Relaxed structures: Fm-3m Na2S(111) on Fd-3m Ge(111)

3 cells of Na2S(111) on 4 of Ge(111), with [11-2] along [10-1]; the film is strained by +0.9% and +0.9% in the plane and −0.5% along its normal. The learned potential PET-MAD placed the film on the substrate, for up to three pairs of terminations. DFT then relaxed up to 6 Å on each side of the interface, with the rest of the substrate held and the rest of the film rigid, and the same atoms of each slab alone.

The interface (56 Ge, 4 H, 30 Na and 15 S atoms), relaxed in r2SCAN+rVV10:
105
Lattice="8.0016 0 0 -4.0008 6.9296 0 0 0 56" pbc="T T F"
H 2.011 1.156 7.306
H 6.012 1.156 7.306
H 0.01 4.621 7.306
H 4.011 4.621 7.306
Ge 2.009 1.157 8.848
Ge 6.01 1.157 8.848
Ge 0.009 4.622 8.848
Ge 4.01 4.622 8.848
Ge 0.008 2.312 9.627
Ge 4.009 2.312 9.627
Ge -1.992 5.776 9.627
Ge 2.008 5.776 9.627
Ge 0.007 2.311 12.072
Ge 4.008 2.311 12.072
Ge -1.993 5.775 12.072
Ge 2.008 5.775 12.072
Ge 0.007 0.001 12.894
Ge 4.008 0.001 12.894
Ge -1.993 3.465 12.894
Ge 2.007 3.465 12.894
Ge 0 0 15.343
Ge 4.001 0 15.343
Ge -2 3.465 15.343
Ge 2 3.465 15.343
Ge 2 1.155 16.16
Ge 6.001 1.155 16.16
Ge 0 4.62 16.16
Ge 4.001 4.62 16.16
Ge 2 1.155 18.61
Ge 6.001 1.155 18.61
Ge 0 4.62 18.61
Ge 4.001 4.62 18.61
Ge 0 2.31 19.426
Ge 4.001 2.31 19.426
Ge -2 5.775 19.426
Ge 2 5.775 19.426
Ge 0 2.31 21.876
Ge 4.001 2.31 21.876
Ge -2 5.775 21.876
Ge 2 5.775 21.876
Ge 0 0 22.693
Ge 4.001 0 22.693
Ge -2 3.465 22.693
Ge 2 3.465 22.693
Ge 3.985 0.004 25.14
Ge 5.99 3.429 25.137
Ge 1.987 3.461 25.154
Ge 3.991 6.926 25.178
Ge -0.046 4.627 25.924
Ge 5.966 1.138 25.989
Ge 1.996 1.16 25.997
Ge 4.004 4.597 25.951
Ge 6.05 0.964 28.435
Ge 0.15 4.453 28.392
Ge 4.031 4.589 28.438
Ge 1.927 1.239 28.508
Ge -1.863 5.765 28.749
Ge 4.087 2.247 29.311
Ge -0.15 2.253 29.43
Ge 2.045 5.627 29.407
Na -2.502 4.855 31.574
S 4.079 2.383 31.722
Na 1.27 2.42 31.809
Na 1.466 6.877 31.815
S 0.087 0.057 32.947
S 0.028 4.712 32.973
Na -1.256 2.385 33.568
Na 2.715 4.725 33.594
Na -1.34 6.902 33.715
Na 0.015 0.043 35.633
Na 0.032 4.646 35.647
Na 4.025 2.345 35.842
S -1.347 2.342 36.542
S 2.71 4.624 36.544
S 2.706 0.065 36.569
Na 5.355 0.032 37.487
Na 1.354 2.342 37.487
Na -2.647 4.652 37.487
Na 2.688 0.032 39.351
Na -1.313 2.342 39.351
Na 2.688 4.652 39.351
S 5.355 0.032 40.28
S 1.355 2.342 40.28
S -2.646 4.652 40.28
Na 0.021 0.032 41.208
Na 4.021 2.342 41.208
Na 0.021 4.652 41.208
Na 5.355 0.032 43.073
Na 1.354 2.342 43.073
Na -2.647 4.652 43.073
S 0.021 0.032 44.002
S 4.022 2.342 44.002
S 0.021 4.652 44.002
Na 2.681 0.029 44.923
Na -1.32 2.338 44.923
Na 2.681 4.648 44.923
Na 0.03 0.037 46.776
Na 4.031 2.347 46.776
Na 0.03 4.657 46.776
S 2.694 0.033 47.744
S -1.307 2.343 47.744
S 2.694 4.653 47.744
Na 5.359 0.032 48.581
Na 1.358 2.342 48.581
Na -2.643 4.652 48.581

The strained slab of Fm-3m Na2S(111) alone (30 Na and 15 S atoms), relaxed in r2SCAN+rVV10:
45
Lattice="8.0016 0 0 -4.0008 6.9296 0 0 0 30.24" pbc="T T F"
Na 1.299 2.288 6.84
Na 5.298 4.596 6.84
Na 1.297 6.908 6.839
S 3.966 2.287 7.673
S -0.034 4.598 7.664
S 3.967 6.907 7.665
Na 6.634 2.287 8.621
Na 2.634 4.596 8.623
Na -1.367 6.907 8.622
Na 3.965 2.289 10.479
Na -0.038 4.599 10.474
Na 3.963 6.909 10.475
S 6.632 2.29 11.397
S 2.63 4.6 11.397
S -1.371 6.909 11.397
Na 1.296 2.29 12.307
Na 5.297 4.6 12.307
Na 1.296 6.909 12.307
Na 6.63 2.29 14.172
Na 2.63 4.599 14.172
Na -1.371 6.909 14.172
S 1.297 2.29 15.1
S 5.297 4.6 15.1
S 1.296 6.91 15.1
Na 3.963 2.29 16.029
Na -0.037 4.6 16.029
Na 3.963 6.909 16.029
Na 1.296 2.29 17.894
Na 5.297 4.599 17.894
Na 1.296 6.909 17.894
S 3.964 2.29 18.822
S -0.037 4.6 18.822
S 3.964 6.91 18.822
Na 6.624 2.286 19.744
Na 2.623 4.596 19.744
Na -1.378 6.906 19.744
Na 3.973 2.295 21.596
Na -0.028 4.605 21.596
Na 3.973 6.915 21.596
S 6.636 2.291 22.564
S 2.636 4.601 22.564
S -1.365 6.911 22.564
Na 1.3 2.289 23.401
Na 5.301 4.599 23.401
Na 1.3 6.909 23.401
